Relaxed structures: Pnma SrSnO3(001) on I-42d CuAlS2(101)

2 cells of SrSnO3(001) on 3 of CuAlS2(101), with [110] along [1-3-1]; the film is strained by +2.3% and −2.0% in the plane and +0.0% along its normal. The learned potential PET-MAD placed the film on the substrate, for up to three pairs of terminations. DFT then relaxed up to 6 Å on each side of the interface, with the rest of the substrate held and the rest of the film rigid, and the same atoms of each slab alone.

The interface (Al24Cu24O84S48Sn28Sr28), relaxed in r2SCAN+rVV10:
236
Lattice="7.9158 5.8518 0 -7.9158 5.8518 0 0 0 51.84" pbc="T T F"
S 1.328 1.626 6.768
S -1.311 7.478 6.768
S 3.966 7.478 6.768
S -3.97 5.178 7.699
S 1.307 5.178 7.699
S 6.584 5.178 7.699
Al -3.052 3.203 7.926
Al 2.225 3.203 7.926
Al -0.414 9.055 7.926
Al 0.011 0.973 8.405
Al -2.628 6.825 8.405
Al 2.65 6.825 8.405
S -1.227 2.791 9.109
S -3.866 8.643 9.109
S 1.412 8.643 9.109
Cu -5.121 4.574 9.568
Cu 0.156 4.574 9.568
Cu 5.434 4.574 9.568
S -6.626 6.269 10.222
S -1.349 6.269 10.222
S 3.929 6.269 10.222
Cu -2.68 2.208 10.771
Cu 2.597 2.208 10.771
Cu -0.042 8.059 10.771
S -3.945 4.004 11.448
S 1.332 4.004 11.448
S -1.307 9.855 11.448
Al -2.639 5.755 11.996
Al 2.639 5.755 11.996
Al 0 11.607 11.996
S -1.285 1.663 12.585
S -3.923 7.515 12.585
S 1.354 7.515 12.585
Al 0 3.424 13.174
Al -2.639 9.276 13.174
Al 2.639 9.276 13.174
S -6.597 5.169 13.731
S -1.319 5.169 13.731
S 3.958 5.169 13.731
Cu -5.277 6.945 14.351
Cu 0 6.945 14.351
Cu 5.277 6.945 14.351
S 1.285 2.853 14.94
S -1.354 8.705 14.94
S 3.923 8.705 14.94
Cu -2.639 4.614 15.529
Cu 2.639 4.614 15.529
Cu 0 10.466 15.529
S -3.958 6.39 16.149
S 1.319 6.39 16.149
S 6.597 6.39 16.149
Al 0 2.283 16.706
Al -2.639 8.134 16.706
Al 2.639 8.134 16.706
S -1.285 4.043 17.295
S 3.993 4.043 17.295
S 1.354 9.895 17.295
Al -5.277 5.803 17.884
Al 0 5.803 17.884
Al 5.277 5.803 17.884
S 1.319 1.696 18.442
S -1.319 7.548 18.442
S 3.958 7.548 18.442
Cu -2.639 3.472 19.061
Cu 2.639 3.472 19.061
Cu 0 9.324 19.061
S 1.311 5.257 19.633
S 6.602 5.272 19.627
S -4.001 5.232 19.654
Cu 0.098 1.128 20.315
Cu -2.574 6.943 20.291
Cu 2.654 7.01 20.278
S -1.253 2.926 20.804
S -3.91 8.751 20.806
S 1.276 8.749 20.867
Al -5.33 4.671 21.395
Al 0.046 4.668 21.402
Al 5.299 4.66 21.353
S 4.072 6.458 22
S -1.315 6.336 22.129
S -6.519 6.453 22.144
Al -2.504 2.341 22.579
Al 2.791 2.346 22.635
Al -0.082 8.193 22.605
S -3.932 4.041 23.041
S 1.476 4.171 23.072
S -1.235 10.069 23.057
Cu 2.315 6.298 23.359
Cu -2.611 5.668 23.959
Cu -7.77 5.888 23.994
S -1.342 1.899 24.405
S -3.835 7.63 24.363
Cu 2.616 8.926 24.388
Cu 5.015 3.774 24.478
Cu -0.188 3.731 24.623
S 0.881 7.616 24.562
O 0.631 11.033 25.808
O -2.869 5.05 25.883
O 4.737 5.127 25.859
O 0.392 4.983 25.981
O 2.792 9.247 26.441
Sr 2.622 6.109 26.736
Sr -5.147 6.192 26.65
O 2.63 3.443 26.76
Sr -1.231 6.558 26.823
Sr 6.624 6.285 26.928
Sn 0.768 9.364 26.917
Sn -3.157 3.47 27.045
Sn 4.606 3.485 27.032
Sn 0.676 3.423 27.17
O -1.257 9.121 27.207
O -1.264 2.996 27.567
O 1.054 1.635 28.094
O 4.323 7.544 28.074
O -3.466 7.56 28.068
O 0.987 7.6 28.063
O 0.981 10.469 28.623
O -3.543 4.643 28.658
O 4.46 4.629 28.695
O 0.99 4.63 28.755
O -1.257 6.252 29.345
O 6.662 6.22 29.418
Sr 2.725 3.202 29.799
Sn -7.179 6.334 29.777
Sn -3.237 6.347 29.77
Sn 0.721 6.369 29.782
Sn 4.674 6.363 29.783
Sr 2.685 9.062 29.777
Sr -1.251 9.463 29.829
Sr -1.258 3.651 29.962
O -5.205 6.483 30.221
O 2.696 6.504 30.214
O 0.449 2.138 31.042
O -2.944 7.992 31.032
O 0.427 8 31.038
O 4.961 7.998 31.045
O -2.945 5.078 31.404
O 0.432 5.08 31.405
O 4.971 5.078 31.404
O 0.432 10.931 31.405
O 2.702 3.535 32.245
O 2.702 9.387 32.245
Sr -1.254 6.548 32.62
Sr 6.662 6.548 32.62
Sn -3.236 3.442 32.659
Sn 0.723 3.442 32.659
Sr -5.214 6.191 32.695
Sr 2.702 6.191 32.695
Sn -3.236 9.294 32.659
Sn 0.723 9.294 32.659
O -1.257 3.344 33.069
O -1.257 9.196 33.069
O 1.01 1.8 33.908
O -3.529 7.657 33.911
O 1.01 7.652 33.908
O 4.386 7.657 33.911
O -3.529 4.732 34.263
O 1.015 4.729 34.264
O 4.387 4.732 34.263
O 1.015 10.581 34.264
O -1.257 6.264 35.104
O 6.659 6.264 35.104
Sr 2.7 3.262 35.48
Sn -7.194 6.368 35.517
Sn -3.235 6.368 35.517
Sn 0.722 6.368 35.517
Sn 4.681 6.368 35.517
Sr 2.7 9.114 35.48
Sr -1.255 3.621 35.554
Sr -1.255 9.473 35.554
O -5.214 6.469 35.927
O 2.702 6.469 35.927
O 0.433 2.155 36.768
O -2.939 8.004 36.771
O 0.433 8.007 36.768
O 4.976 8.004 36.771
O -2.945 5.078 37.122
O 0.432 5.08 37.122
O 4.971 5.078 37.122
O 0.432 10.931 37.122
O 2.702 3.535 37.963
O 2.702 9.387 37.963
Sr -1.254 6.548 38.338
Sr 6.662 6.548 38.338
Sn -3.236 3.442 38.376
Sn 0.723 3.442 38.376
Sr -5.214 6.191 38.412
Sr 2.702 6.191 38.412
Sn -3.236 9.294 38.376
Sn 0.723 9.294 38.376
O -1.257 3.344 38.786
O -1.257 9.196 38.786
O 1.01 1.8 39.625
O -3.529 7.657 39.629
O 1.01 7.652 39.625
O 4.386 7.657 39.629
O -3.529 4.732 39.98
O 1.015 4.729 39.982
O 4.387 4.732 39.98
O 1.015 10.581 39.982
O -1.257 6.216 40.827
O 6.659 6.216 40.827
Sr 2.702 3.289 41.208
Sr -1.257 3.684 41.206
Sn -7.193 6.371 41.248
Sn -3.236 6.371 41.249
Sn 0.723 6.371 41.248
Sn 4.68 6.371 41.249
Sr 2.702 9.141 41.208
Sr -1.257 9.536 41.206
O -5.214 6.534 41.694
O 2.702 6.534 41.694
O -2.941 2.261 42.304
O 0.431 2.262 42.303
O -2.941 8.113 42.304
O 0.431 8.114 42.303
O -3.014 5.094 42.916
O 0.5 5.093 42.914
O 4.901 5.094 42.916
O 0.5 10.945 42.914
Sn -3.172 3.3 44.016
Sn 0.663 3.299 44.017
O 2.702 3.756 43.962
Sn -3.172 9.152 44.016
Sn 0.663 9.151 44.017
O 2.702 9.608 43.962
Sr -5.214 6.305 44.199
Sr 2.702 6.305 44.199
Sr -1.257 6.348 44.353
Sr 6.659 6.348 44.353
O -1.255 3.815 44.595
O -1.255 9.667 44.595
O 0.787 1.658 45.07
O -3.299 7.511 45.07
O 0.787 7.51 45.07
O 4.617 7.511 45.07
